Relaxed point defects in Sn2P2RbCs (P3m1)

Each is one defect in a periodic cell, named by the atoms that it adds and removes. Nearby atoms may have rearranged, and its site needn't be the most stable one. Unless it was free, the lattice is the bulk crystal's, which may come from another functional.

One P vacancy (Cs9P17Rb9Sn18, charge -3), relaxed in r2SCAN:
53
Lattice="12.2135 0 0 6.1068 10.5772 0 0 0 13.6572" pbc="T T T"
Sn 6.071 3.57 -0.001
Sn 14.235 3.556 0.004
Sn 8.17 7.024 0.024
Sn 12.241 7 0.029
Sn 16.254 7.011 0.025
P 4.053 2.347 1.238
P 8.125 2.376 1.203
P 12.2 2.351 1.223
P 8.128 9.384 1.242
P 12.208 9.409 1.201
P 16.27 9.411 1.208
P 6.082 5.878 1.31
P 10.219 5.863 1.335
P 14.251 5.858 1.347
Rb 2.031 1.1 3.62
Rb 10.139 1.219 3.618
Rb 6.125 1.209 3.655
Rb 8.145 4.724 3.7
Rb 6.066 8.248 3.704
Rb 10.211 8.258 3.68
Rb 14.261 8.269 3.717
Rb 3.974 4.561 3.889
Rb 12.368 4.564 3.928
Sn 12.137 0.135 6.548
Sn 8.122 0.036 6.644
Sn 4.073 0.105 6.619
Sn 6.144 3.586 6.715
Sn 10.161 3.55 6.659
Sn 4.124 7.004 6.693
Sn 12.156 7.045 6.655
Sn 8.161 7.129 6.665
Sn 1.955 2.299 7.184
P 12.291 4.608 7.649
P 14.241 8.232 7.841
P 6.118 8.337 7.816
P 10.181 8.331 7.849
P 6.132 1.183 7.878
P 10.128 1.186 7.861
P 4.222 4.752 7.938
P 8.185 4.771 7.895
Cs 8.123 9.925 9.889
Cs 14.234 5.717 10.158
Cs 10.288 5.922 10.227
Cs 4.164 2.425 10.326
Cs 12.067 2.413 10.341
Cs 8.113 2.408 10.377
Cs 6.221 6.049 10.383
Cs 12.185 9.373 10.396
Cs 16.266 9.356 10.357
Sn 8.136 0.017 13.618
Sn 10.172 3.578 13.648
Sn 6.113 10.569 13.619
Sn 10.142 10.574 13.625

One P vacancy (Cs9P17Rb9Sn18, charge +1), relaxed in r2SCAN:
53
Lattice="12.2135 0 0 6.1068 10.5772 0 0 0 13.6572" pbc="T T T"
Sn 10.108 3.565 0
Sn 4.097 7.048 0.005
Sn 6.103 10.466 0.003
P 8.18 2.367 1.249
P 10.16 5.86 1.224
P 8.119 9.39 1.242
P 12.214 9.406 1.21
P 4.034 2.357 1.267
P 14.237 5.849 1.255
P 6.097 5.874 1.265
P 16.308 9.43 1.271
Rb 6.121 1.176 3.625
Rb 12.204 4.706 3.642
Rb 10.19 8.231 3.606
Rb 14.254 8.231 3.623
Rb 2.036 1.159 3.655
Rb 10.183 1.187 3.687
Rb 4.085 4.711 3.67
Rb 8.135 4.724 3.661
Rb 6.118 8.21 3.668
Sn 4.08 0.001 6.645
Sn 8.154 0.002 6.643
Sn 6.12 3.524 6.634
Sn 14.242 3.53 6.644
Sn 8.16 7.066 6.64
Sn 16.285 7.065 6.635
Sn 0.007 0.01 6.651
Sn 10.19 3.539 6.652
Sn 12.218 7.06 6.652
P 2.04 1.184 7.872
P 6.119 1.174 7.864
P 10.189 1.19 7.875
P 4.075 4.704 7.851
P 8.151 4.712 7.866
P 12.219 4.707 7.886
P 6.115 8.236 7.866
P 10.19 8.237 7.883
P 14.251 8.236 7.873
Cs 4.077 2.323 10.377
Cs 8.123 2.333 10.394
Cs 6.09 5.86 10.384
Cs 10.168 5.872 10.414
Cs 14.249 5.878 10.395
Cs 8.149 9.387 10.4
Cs 16.263 9.391 10.38
Cs 12.215 2.337 10.465
Cs 12.211 9.391 10.452
Sn 8.103 7.036 13.65
Sn 12.21 7.033 13.645
Sn 4.046 0.009 13.653
Sn 8.166 0.012 13.654
Sn 2.125 3.578 13.651
Sn 6.09 3.555 13.656

One P vacancy (Cs9P17Rb9Sn18, charge -1, atomic moments summing to 0.9 μB), relaxed in r2SCAN:
53
Lattice="12.2135 0 0 6.1068 10.5772 0 0 0 13.6572" pbc="T T T"
Sn 14.235 3.533 -0.001
P 4.057 2.343 1.229
P 8.134 2.354 1.212
P 12.209 2.352 1.24
P 6.098 5.873 1.217
P 10.179 5.879 1.24
P 8.136 9.394 1.238
P 12.208 9.401 1.224
P 16.286 9.405 1.202
P 14.245 5.877 1.252
Rb 10.176 1.182 3.636
Rb 8.145 4.707 3.644
Rb 6.1 8.229 3.642
Rb 14.279 8.257 3.645
Rb 2.029 1.156 3.674
Rb 6.092 1.179 3.654
Rb 4.052 4.664 3.688
Rb 12.263 4.68 3.71
Rb 10.195 8.263 3.68
Sn 4.087 7.018 6.648
Sn 8.155 7.076 6.648
Sn 12.218 7.057 6.626
Sn 8.125 0.032 6.657
Sn 12.188 0.003 6.674
Sn 6.122 3.531 6.664
Sn 10.195 3.53 6.65
Sn 3.97 0.12 6.802
Sn 2.076 3.255 6.873
P 12.245 4.703 7.818
P 10.207 8.249 7.836
P 6.119 1.201 7.919
P 10.169 1.186 7.888
P 4.097 4.685 7.895
P 8.163 4.723 7.877
P 6.101 8.225 7.871
P 14.262 8.234 7.852
Cs 8.155 9.513 10.245
Cs 12.266 2.332 10.317
Cs 4.035 2.326 10.397
Cs 8.144 2.361 10.413
Cs 6.113 5.875 10.399
Cs 10.205 5.882 10.351
Cs 14.241 5.854 10.351
Cs 12.212 9.375 10.389
Cs 16.276 9.385 10.4
Sn 0.011 0.007 13.636
Sn 8.133 0.001 13.634
Sn 6.086 3.521 13.638
Sn 10.186 3.533 13.643
Sn 12.215 7.041 13.649
Sn 16.269 7.041 13.639
Sn 8.145 7.061 13.63
Sn 10.163 10.565 13.646

One P vacancy (Cs9P17Rb9Sn18, charge -2, atomic moments summing to 0.5 μB), relaxed in r2SCAN:
53
Lattice="12.2135 0 0 6.1068 10.5772 0 0 0 13.6572" pbc="T T T"
Sn 14.238 3.541 -0.001
Sn 12.226 7.032 0.002
P 4.064 2.342 1.222
P 8.136 2.355 1.229
P 12.205 2.361 1.238
P 6.093 5.879 1.248
P 12.207 9.408 1.215
P 16.283 9.41 1.199
P 10.188 5.888 1.272
P 14.248 5.871 1.281
P 8.127 9.41 1.251
Rb 10.181 1.191 3.644
Rb 2.044 1.169 3.687
Rb 6.087 1.172 3.68
Rb 4.025 4.622 3.75
Rb 8.153 4.711 3.654
Rb 6.093 8.221 3.656
Rb 10.189 8.278 3.688
Rb 14.269 8.264 3.655
Rb 12.304 4.659 3.804
Sn 8.145 0.016 6.631
Sn 10.195 3.546 6.644
Sn 4.073 6.981 6.637
Sn 8.163 7.065 6.643
Sn 12.174 7.076 6.615
Sn 18.29 10.557 6.628
Sn 6.14 3.539 6.664
Sn 3.984 0.112 6.762
Sn 2.088 3.034 7.148
P 12.226 4.722 7.773
P 6.089 8.215 7.839
P 14.251 8.225 7.844
P 10.188 8.265 7.84
P 6.137 1.177 7.873
P 10.205 1.171 7.86
P 4.139 4.675 7.895
P 8.167 4.716 7.883
Cs 8.135 9.726 10.068
Cs 12.161 2.407 10.349
Cs 14.239 5.767 10.273
Cs 10.195 5.911 10.331
Cs 4.109 2.339 10.375
Cs 8.152 2.341 10.366
Cs 6.136 5.913 10.393
Cs 12.194 9.379 10.367
Cs 16.269 9.365 10.384
Sn 0.01 0.013 13.625
Sn 8.134 0.011 13.626
Sn 6.099 3.536 13.649
Sn 16.262 7.031 13.648
Sn 8.147 7.073 13.65
Sn 10.153 10.563 13.634
Sn 10.171 3.553 13.653

One Sn vacancy (Cs9P18Rb9Sn17, charge -2), relaxed in r2SCAN:
53
Lattice="12.2135 0 0 6.1068 10.5772 0 0 0 13.6572" pbc="T T T"
Sn 12.206 0 0.032
Sn 6.1 3.532 0.014
Sn 10.201 3.504 0.022
Sn 14.214 3.501 0.022
Sn 8.13 7.088 0.018
Sn 12.208 7.051 0.009
Sn 16.285 7.081 0.019
Sn 10.136 10.565 0.017
Sn 14.27 10.568 0.016
P 12.205 9.405 1.248
P 4.045 2.339 1.27
P 8.155 2.344 1.27
P 12.207 2.333 1.324
P 6.103 5.897 1.272
P 10.171 5.878 1.252
P 14.243 5.875 1.251
P 8.12 9.41 1.321
P 16.289 9.409 1.314
Rb 6.117 1.188 3.659
Rb 4.082 4.695 3.658
Rb 8.154 4.702 3.669
Rb 12.222 4.715 3.702
Rb 10.197 8.229 3.697
Rb 14.239 8.225 3.698
Rb 2.006 1.16 3.807
Rb 10.219 1.154 3.801
Rb 6.109 8.274 3.801
Sn 4.109 7.011 6.646
Sn 8.107 7.022 6.641
Sn 12.212 7.044 6.638
Sn 4.099 0.061 6.655
Sn 8.141 0.052 6.653
Sn 2.104 3.513 6.653
Sn 6.12 3.531 6.723
Sn 10.14 3.492 6.661
P 6.099 8.283 7.622
P 2.066 1.187 7.704
P 10.193 1.152 7.697
P 12.226 4.695 7.845
P 10.181 8.23 7.837
P 14.245 8.22 7.839
P 6.127 1.175 7.929
P 4.085 4.713 7.933
P 8.155 4.71 7.918
Cs 8.063 9.414 10.147
Cs 12.212 2.247 10.161
Cs 16.32 9.398 10.179
Cs 4.007 2.299 10.34
Cs 8.217 2.304 10.335
Cs 6.121 5.984 10.297
Cs 14.241 5.847 10.415
Cs 10.179 5.859 10.407
Cs 12.2 9.379 10.408

One Sn vacancy (Cs9P18Rb9Sn17, charge -1, atomic moments summing to 0.5 μB), relaxed in r2SCAN:
53
Lattice="12.2135 0 0 6.1068 10.5772 0 0 0 13.6572" pbc="T T T"
Sn 6.115 3.546 0.016
Sn 10.2 3.499 0.004
Sn 14.211 3.508 0.008
Sn 8.124 7.083 0.002
Sn 16.282 7.076 0.009
Sn 10.141 10.554 0.006
Sn 14.266 10.561 0.008
Sn 18.313 10.575 0.017
P 4.055 2.343 1.233
P 10.167 5.872 1.221
P 14.239 5.873 1.235
P 12.203 9.396 1.235
P 8.157 2.341 1.25
P 12.206 2.336 1.299
P 6.102 5.901 1.263
P 8.122 9.404 1.297
P 16.29 9.407 1.294
Rb 6.123 1.176 3.626
Rb 4.079 4.705 3.629
Rb 8.157 4.704 3.643
Rb 2.044 1.18 3.704
Rb 10.2 1.172 3.742
Rb 12.203 4.726 3.666
Rb 10.192 8.201 3.662
Rb 14.238 8.217 3.668
Rb 6.113 8.259 3.763
Sn 8.171 0.027 6.643
Sn 2.057 3.557 6.64
Sn 4.113 7.038 6.632
Sn 8.098 7.014 6.642
Sn 12.215 7.05 6.649
Sn 10.21 10.573 6.632
Sn 6.114 3.527 6.669
Sn 10.132 3.506 6.662
P 6.109 8.251 7.698
P 10.162 1.19 7.779
P 2.194 1.266 7.826
P 6.111 1.168 7.876
P 4.074 4.696 7.887
P 8.133 4.692 7.906
P 12.207 4.705 7.876
P 10.172 8.215 7.863
P 14.257 8.222 7.851
Cs 8.066 9.392 10.233
Cs 12.197 2.269 10.254
Cs 6.097 5.943 10.333
Cs 16.313 9.391 10.255
Cs 8.166 2.31 10.4
Cs 10.155 5.853 10.429
Cs 14.244 5.858 10.422
Cs 12.207 9.374 10.412
Cs 4.094 2.347 10.503
Sn 12.206 7.048 13.649

One interstitial P atom (Cs9P19Rb9Sn18, charge +1), loosely relaxed in r2SCAN:
55
Lattice="12.2135 0 0 6.1068 10.5772 0 0 0 13.6572" pbc="T T T"
Sn 10.207 3.501 0.011
Sn 8.193 6.952 0.007
Sn 12.245 7.046 0.007
Sn 16.28 7.305 0.088
Sn 6.006 10.359 0.061
Sn 14.262 10.565 0.078
P 12.232 2.127 1.244
P 3.756 2.224 1.155
P 6.091 5.853 1.204
P 8.144 2.367 1.296
P 10.241 5.817 1.269
P 14.313 6.017 1.32
P 8.131 9.274 1.265
P 12.231 9.372 1.301
P 16.223 9.463 1.484
Rb 6.037 1.197 3.634
Rb 12.269 4.629 3.634
Rb 4.068 4.653 3.673
Rb 8.146 4.751 3.662
Rb 6.103 8.157 3.692
Rb 10.187 8.167 3.665
Rb 1.99 1.016 3.762
Rb 10.17 1.249 3.77
Rb 14.2 8.249 3.799
Sn 8.124 0.067 6.658
Sn 2.016 3.489 6.665
Sn 6.099 3.531 6.665
Sn 10.14 3.564 6.68
Sn 4.081 7.011 6.655
Sn 12.16 7.025 6.662
Sn 8.129 7.051 6.691
Sn 10.183 10.55 6.675
Sn 18.293 10.538 6.689
P 14.232 8.256 7.79
P 2.02 1.138 7.89
P 6.094 1.186 7.902
P 10.175 1.208 7.893
P 4.048 4.668 7.896
P 8.103 4.714 7.936
P 12.195 4.68 7.897
P 6.083 8.194 7.926
P 10.164 8.221 7.933
Cs 14.175 6 10.21
Cs 16.225 9.415 10.349
Cs 4.048 2.223 10.417
Cs 8.145 2.323 10.429
Cs 10.153 5.844 10.443
Cs 12.234 9.389 10.419
Cs 12.241 2.336 10.483
Cs 5.968 5.852 10.535
Cs 8.072 9.359 10.483
Sn 2.992 4.356 13.294
P 1.821 2.098 13.637
Sn 6.186 3.555 13.608
Sn 10.174 10.366 13.645

One interstitial P atom (Cs9P19Rb9Sn18, charge +3), loosely relaxed in r2SCAN:
55
Lattice="12.2135 0 0 6.1068 10.5772 0 0 0 13.6572" pbc="T T T"
Sn 8.138 7.056 -0.001
Sn 0.176 0.11 0.461
Sn 3.862 0.111 0.459
Sn 2.018 3.291 0.462
P 14.24 5.833 0.979
P 12.177 9.424 0.981
P 16.293 9.412 0.964
P 8.139 2.361 1.211
P 6.102 5.885 1.212
P 10.177 5.886 1.228
P 4.172 2.415 1.506
P 12.085 2.418 1.53
P 8.133 9.274 1.539
Rb 14.252 8.221 3.43
Rb 8.145 4.709 3.596
Rb 6.217 1.131 3.74
Rb 10.071 1.114 3.742
Rb 4.079 4.828 3.736
Rb 12.221 4.829 3.74
Rb 6.005 8.177 3.745
Rb 10.293 8.179 3.742
Rb 2.041 1.193 3.903
Sn 6.131 3.544 6.58
Sn 10.17 3.543 6.581
Sn 14.26 3.569 6.603
Sn 8.156 7.038 6.583
Sn 12.31 7.101 6.646
Sn 14.262 10.475 6.645
Sn 10.211 10.569 6.605
Sn 18.314 10.575 6.6
Sn 16.213 7.108 6.65
P 2.049 1.191 7.781
P 6.147 1.171 7.778
P 10.163 1.166 7.778
P 4.089 4.732 7.794
P 8.151 4.708 7.809
P 12.215 4.732 7.793
P 6.098 8.221 7.785
P 10.215 8.212 7.786
P 14.263 8.224 7.995
Cs 4.18 2.391 10.179
Cs 12.091 2.388 10.173
Cs 8.144 9.278 10.166
Cs 8.139 2.365 10.294
Cs 10.142 5.85 10.32
Cs 6.135 5.854 10.307
Cs 14.236 5.758 10.409
Cs 12.135 9.424 10.393
Cs 16.358 9.429 10.408
P 2.02 1.169 12.526
Sn 8.122 0.138 13.475
Sn 4.169 6.973 13.475
Sn 12.1 6.993 13.48
Sn 6.116 3.539 13.643
Sn 10.16 3.541 13.652

One interstitial P atom (Cs9P19Rb9Sn18, charge -1), loosely relaxed in r2SCAN:
55
Lattice="12.2135 0 0 6.1068 10.5772 0 0 0 13.6572" pbc="T T T"
Sn 3.929 0.236 0.023
Sn 8.175 7.088 0.009
Sn 12.245 7.084 0.03
Sn 18.112 10.378 0.03
Sn 8.183 0 0.146
Sn 6.348 3.443 0.112
Sn 16.236 7.183 0.111
P 12.206 2.221 0.943
P 6.146 5.903 1.206
P 10.203 5.863 1.206
P 8.085 9.441 1.223
P 12.191 9.434 1.246
P 14.272 5.916 1.32
P 8.33 2.344 1.412
P 4.378 2.403 1.468
P 16.202 9.372 1.515
Rb 2.063 1.246 3.532
Rb 12.174 4.596 3.526
Rb 8.125 4.76 3.637
Rb 10.143 8.241 3.559
Rb 6.253 1.117 3.74
Rb 10.316 1.172 3.74
Rb 4.121 4.797 3.706
Rb 6.149 8.19 3.664
Rb 14.123 8.165 3.717
Sn 14.157 3.539 6.635
Sn 6.034 3.531 6.705
Sn 10.052 3.543 6.651
Sn 8.077 7.052 6.736
Sn 12.075 7.059 6.669
Sn 16.216 7.067 6.725
Sn 14.124 10.486 6.657
Sn 18.27 10.498 6.654
Sn 10.08 10.553 6.651
P 10.056 1.117 7.779
P 6.007 1.145 7.89
P 1.936 1.177 7.861
P 3.976 4.701 7.916
P 12.104 4.706 7.866
P 14.121 8.176 7.947
P 8.055 4.699 7.974
P 6.048 8.206 7.995
P 10.087 8.256 7.975
Cs 11.869 2.303 10.188
Cs 3.91 2.298 10.395
Cs 8.04 2.265 10.41
Cs 16.151 9.366 10.413
Cs 14.082 5.757 10.534
Cs 10.093 5.896 10.509
Cs 12.129 9.433 10.621
Cs 8.02 9.537 10.645
Cs 5.926 5.794 10.72
P 1.442 2.279 12.959
Sn 3.126 4.037 13.531
Sn 10.142 3.489 13.598

One interstitial P atom (Cs9P19Rb9Sn18, charge -3), relaxed in r2SCAN:
55
Lattice="12.2135 0 0 6.1068 10.5772 0 0 0 13.6572" pbc="T T T"
Sn 16.283 7.119 0.002
Sn 14.299 10.549 0
Sn 18.268 10.557 0
P 4.06 2.338 1.071
P 8.162 2.37 1.179
P 12.173 2.378 1.18
P 6.122 5.883 1.183
P 14.226 5.897 1.173
P 8.13 9.373 1.183
P 12.212 9.373 1.173
P 10.168 5.888 1.252
P 16.284 9.415 1.359
Rb 4.064 4.841 3.425
Rb 1.844 1.096 3.46
Rb 6.286 1.087 3.465
Rb 8.136 4.703 3.704
Rb 12.231 4.713 3.69
Rb 6.181 8.179 3.745
Rb 14.186 8.19 3.744
Rb 10.179 8.268 3.712
Rb 10.186 1.279 3.765
P 4.063 2.32 5.131
Sn 4.109 0.092 6.535
Sn 2.144 3.486 6.498
Sn 6.015 3.459 6.496
Sn 4.089 7.001 6.648
Sn 0.062 0.019 6.655
Sn 8.118 0.029 6.66
Sn 10.194 3.672 6.833
Sn 8.26 6.986 6.823
Sn 12.126 6.991 6.82
P 10.201 1.18 7.841
P 14.261 8.224 7.848
P 2.041 1.16 7.9
P 6.143 1.175 7.912
P 4.091 4.711 7.883
P 6.119 8.228 7.851
P 8.196 4.733 8.116
P 12.192 4.729 8.121
P 10.186 8.193 8.102
Cs 4.066 2.331 10.347
Cs 16.285 9.392 10.304
Cs 8.188 2.319 10.398
Cs 12.175 2.306 10.39
Cs 6.092 5.897 10.394
Cs 14.273 5.905 10.39
Cs 8.099 9.363 10.394
Cs 12.255 9.371 10.389
Cs 10.168 5.887 10.544
Sn 6.127 3.534 13.563
Sn 14.212 3.542 13.561
Sn 10.167 3.559 13.6
Sn 8.154 7.038 13.613
Sn 12.186 7.039 13.602
Sn 10.17 10.532 13.56

One interstitial P atom (Cs9P19Rb9Sn18, charge -2, atomic moments summing to 0.5 μB), relaxed in r2SCAN:
55
Lattice="12.2135 0 0 6.1068 10.5772 0 0 0 13.6572" pbc="T T T"
P 4.062 2.358 1.072
P 14.208 5.909 1.141
P 8.157 2.359 1.193
P 12.187 2.365 1.205
P 6.138 5.896 1.154
P 8.134 9.378 1.184
P 12.207 9.373 1.168
P 10.168 5.863 1.275
P 16.281 9.402 1.319
Rb 4.056 4.929 3.362
Rb 1.962 1.113 3.467
Rb 6.207 1.092 3.454
Rb 10.188 1.234 3.712
Rb 8.08 4.67 3.715
Rb 12.28 4.69 3.701
Rb 6.172 8.2 3.706
Rb 10.182 8.238 3.669
Rb 14.19 8.209 3.709
P 4.099 2.501 5.204
Sn 4.105 0.081 6.55
Sn 0.067 0.013 6.644
Sn 2.148 3.493 6.639
Sn 8.112 0.022 6.653
Sn 6.009 3.469 6.674
Sn 10.202 3.605 6.736
Sn 4.083 6.999 6.66
Sn 8.247 7.027 6.753
Sn 12.125 7.02 6.766
P 10.201 1.17 7.829
P 6.124 8.226 7.844
P 14.247 8.222 7.848
P 2.059 1.134 7.923
P 6.128 1.131 7.953
P 8.216 4.721 7.999
P 12.172 4.713 8.024
P 4.078 4.756 8.005
P 10.177 8.188 8.063
Cs 16.279 9.379 10.304
Cs 4.064 2.318 10.417
Cs 8.189 2.313 10.381
Cs 12.186 2.3 10.373
Cs 6.155 5.907 10.422
Cs 14.205 5.91 10.431
Cs 8.103 9.346 10.424
Cs 12.236 9.34 10.427
Cs 10.167 5.852 10.52
Sn 6.14 3.534 13.569
Sn 10.174 3.54 13.624
Sn 14.2 3.538 13.566
Sn 8.185 7.04 13.617
Sn 12.151 7.036 13.604
Sn 16.283 7.113 13.63
Sn 10.168 10.544 13.572
Sn 14.288 10.555 13.649
Sn 18.276 10.565 13.656

One interstitial Cs atom (Cs10P18Rb9Sn18, charge +1), relaxed in r2SCAN:
55
Lattice="12.2135 0 0 6.1068 10.5772 0 0 0 13.6572" pbc="T T T"
P 4.11 2.326 1.119
P 12.326 2.319 1.059
P 14.304 5.821 1.092
P 6.139 5.858 1.108
P 10.258 5.852 1.124
P 12.274 9.327 1.113
P 16.361 9.29 1.063
P 8.207 9.365 1.272
P 8.194 2.318 1.401
Rb 5.802 0.914 3.381
Cs 10.647 0.905 3.416
Rb 8.203 5.095 3.4
Rb 4.113 4.687 3.508
Rb 12.307 4.653 3.501
Rb 14.334 8.146 3.497
Rb 2.114 1.215 3.611
Rb 6.133 8.148 3.613
Rb 10.312 8.151 3.617
Rb 8.162 2.316 4.939
Sn 8.227 7.049 6.611
Sn 6.253 10.508 6.633
Sn 10.255 10.538 6.61
Sn 2.114 3.527 6.684
Sn 10.457 3.612 6.709
Sn 5.948 3.656 6.734
Sn 4.128 7 6.682
Sn 12.335 6.985 6.667
Sn 14.351 10.27 6.71
P 10.283 1.126 7.774
P 6.208 1.15 7.767
P 8.217 4.684 7.798
P 10.283 8.189 7.848
P 2.145 1.152 7.877
P 6.187 8.172 7.883
P 4.043 4.728 8.043
P 12.369 4.707 8.013
P 14.328 8.085 8.024
Cs 8.23 2.289 10.285
Cs 8.227 9.34 10.343
Cs 4.194 2.264 10.434
Cs 12.268 2.253 10.436
Cs 10.197 5.824 10.43
Cs 12.264 9.391 10.434
Cs 16.37 9.379 10.445
Cs 6.219 5.806 10.458
Cs 14.278 5.831 10.577
Sn 2.129 3.485 13.501
Sn 4.124 6.972 13.504
Sn 12.266 7.008 13.539
Sn 8.196 0.043 13.631
Sn 6.236 3.441 13.632
Sn 10.172 3.456 13.632
Sn 8.202 7.07 13.594
Sn 6.235 10.485 13.564
Sn 10.196 10.514 13.597

One interstitial Rb atom (Cs9P18Rb10Sn18, charge +1), loosely relaxed in r2SCAN:
55
Lattice="12.2135 0 0 6.1068 10.5772 0 0 0 13.6572" pbc="T T T"
P 8.158 2.351 1.115
P 12.184 2.357 1.134
P 6.114 5.888 1.131
P 10.162 5.862 1.116
P 14.217 5.899 1.131
P 8.129 9.37 1.129
P 12.218 9.358 1.119
P 16.28 9.403 1.284
P 4.063 2.353 1.416
Rb 6.492 0.945 3.386
Rb 1.653 0.953 3.413
Rb 4.06 5.143 3.418
Rb 8.167 4.705 3.519
Rb 12.189 4.72 3.52
Rb 10.187 8.185 3.513
Rb 10.18 1.25 3.62
Rb 6.174 8.191 3.618
Rb 14.199 8.202 3.631
Rb 4.08 2.337 4.906
Sn 8.175 0.006 6.617
Sn 16.3 7.102 6.617
Sn 18.307 10.574 6.608
Sn 10.183 3.576 6.689
Sn 6.312 3.656 6.729
Sn 14.06 3.677 6.727
Sn 8.181 7.039 6.689
Sn 12.188 7.041 6.689
Sn 10.203 10.325 6.731
P 2.047 1.184 7.778
P 6.124 1.179 7.806
P 4.083 4.737 7.807
P 10.193 1.196 7.866
P 6.128 8.241 7.871
P 14.246 8.238 7.862
P 8.226 4.756 8.026
P 12.141 4.753 8.027
P 10.181 8.135 8.037
Cs 4.067 2.344 10.301
Cs 16.279 9.392 10.349
Cs 8.11 2.303 10.449
Cs 12.245 2.299 10.436
Cs 6.057 5.866 10.456
Cs 14.284 5.868 10.455
Cs 8.122 9.438 10.451
Cs 12.224 9.431 10.458
Cs 10.172 5.86 10.579
Sn 6.033 3.487 13.646
Sn 10.176 3.511 13.551
Sn 8.13 7.047 13.56
Sn 12.2 7.037 13.558
Sn 16.272 7.113 13.607
Sn 14.297 10.533 13.597
Sn 18.265 10.549 13.604
Sn 4.059 0.081 13.656
Sn 2.095 3.481 13.651

One interstitial Sn atom (Cs9P18Rb9Sn19, charge +4), loosely relaxed in r2SCAN:
55
Lattice="12.2135 0 0 6.1068 10.5772 0 0 0 13.6572" pbc="T T T"
Sn 6.089 3.518 0.032
Sn 14.241 3.526 0.03
Sn 4.062 0.012 0.098
P 8.121 9.319 1.043
P 12.231 9.295 1.027
P 8.179 2.339 1.082
P 12.167 2.354 1.114
P 6.141 5.908 1.107
P 14.199 5.922 1.127
P 16.288 9.389 1.193
P 4.059 2.345 1.288
P 10.176 5.829 1.334
Rb 1.719 0.931 3.346
Rb 6.431 0.927 3.312
Rb 4.083 5.167 3.369
Rb 10.182 1.18 3.529
Rb 6.126 8.239 3.54
Rb 8.044 4.62 3.611
Rb 12.328 4.635 3.619
Rb 10.191 8.29 3.571
Rb 14.262 8.254 3.56
Sn 4.089 2.386 5.139
Sn 10.194 3.437 6.499
Sn 8.074 7.131 6.499
Sn 12.3 7.13 6.506
Sn 8.153 0.036 6.669
Sn 12.215 0.03 6.675
Sn 16.297 7.091 6.706
Sn 4.089 0.153 7.044
Sn 2.158 3.467 7.07
Sn 6.018 3.457 7.074
P 8.145 4.717 7.678
P 12.234 4.723 7.682
P 10.189 8.249 7.709
P 10.183 1.22 7.884
P 6.141 8.246 7.876
P 14.241 8.253 7.877
P 4.089 4.822 8.143
P 1.964 1.13 8.153
P 6.209 1.119 8.172
Cs 10.169 5.853 10.222
Cs 16.285 9.408 10.359
Cs 12.15 2.42 10.549
Cs 14.167 5.911 10.535
Cs 8.193 2.419 10.573
Cs 6.184 5.914 10.556
Cs 8.169 9.314 10.592
Cs 12.17 9.3 10.597
Cs 4.068 2.345 10.674
Sn 10.177 3.616 13.595
Sn 8.25 6.929 13.601
Sn 12.099 6.911 13.582
Sn 16.271 7.085 13.568
Sn 14.301 10.535 13.565
Sn 18.263 10.566 13.569

One interstitial Sn atom (Cs9P18Rb9Sn19, charge +2), loosely relaxed in r2SCAN:
55
Lattice="12.2135 0 0 6.1068 10.5772 0 0 0 13.6572" pbc="T T T"
Sn 14.219 3.997 0.082
Sn 12.256 7.091 0.076
Sn 16.259 7.074 0.069
Sn 10.577 10.311 0.087
Sn 17.907 10.341 0.079
Sn 14.244 10.573 0.061
P 3.999 2.311 1.168
P 12.232 2.306 1.156
P 8.126 2.382 1.235
P 6.107 5.868 1.238
P 8.117 9.439 1.157
P 10.195 5.896 1.252
P 14.269 6.065 1.497
P 12.409 9.345 1.505
P 16.071 9.307 1.488
Rb 2.024 1.171 3.713
Rb 10.168 1.227 3.694
Rb 6.112 1.256 3.708
Rb 4.131 4.667 3.697
Rb 8.163 4.725 3.66
Rb 12.186 4.668 3.694
Rb 6.143 8.212 3.686
Rb 10.141 8.229 3.695
Rb 14.245 8.223 4.032
Sn 4.083 0.004 6.658
Sn 8.153 0.065 6.655
Sn 2.046 3.532 6.659
Sn 6.137 3.547 6.668
Sn 10.177 3.535 6.672
Sn 4.135 7.019 6.65
Sn 8.152 7.045 6.668
Sn 12.167 7.02 6.655
Sn 6.105 10.576 6.65
P 14.258 8.227 7.78
P 2.038 1.176 7.871
P 6.117 1.192 7.878
P 10.189 1.186 7.888
P 4.089 4.699 7.883
P 8.158 4.711 7.915
P 12.219 4.695 7.887
P 6.124 8.227 7.88
P 10.177 8.233 7.883
Cs 4.119 2.358 10.329
Cs 12.149 2.368 10.348
Cs 14.25 5.909 10.303
Cs 8.129 9.317 10.344
Cs 12.26 9.361 10.29
Cs 16.234 9.35 10.287
Cs 8.135 2.32 10.42
Cs 6.088 5.865 10.416
Cs 10.21 5.882 10.411
Sn 2.039 1.169 13.229
Sn 6.105 3.538 13.601
Sn 10.134 3.568 13.602
Sn 8.146 7 13.601
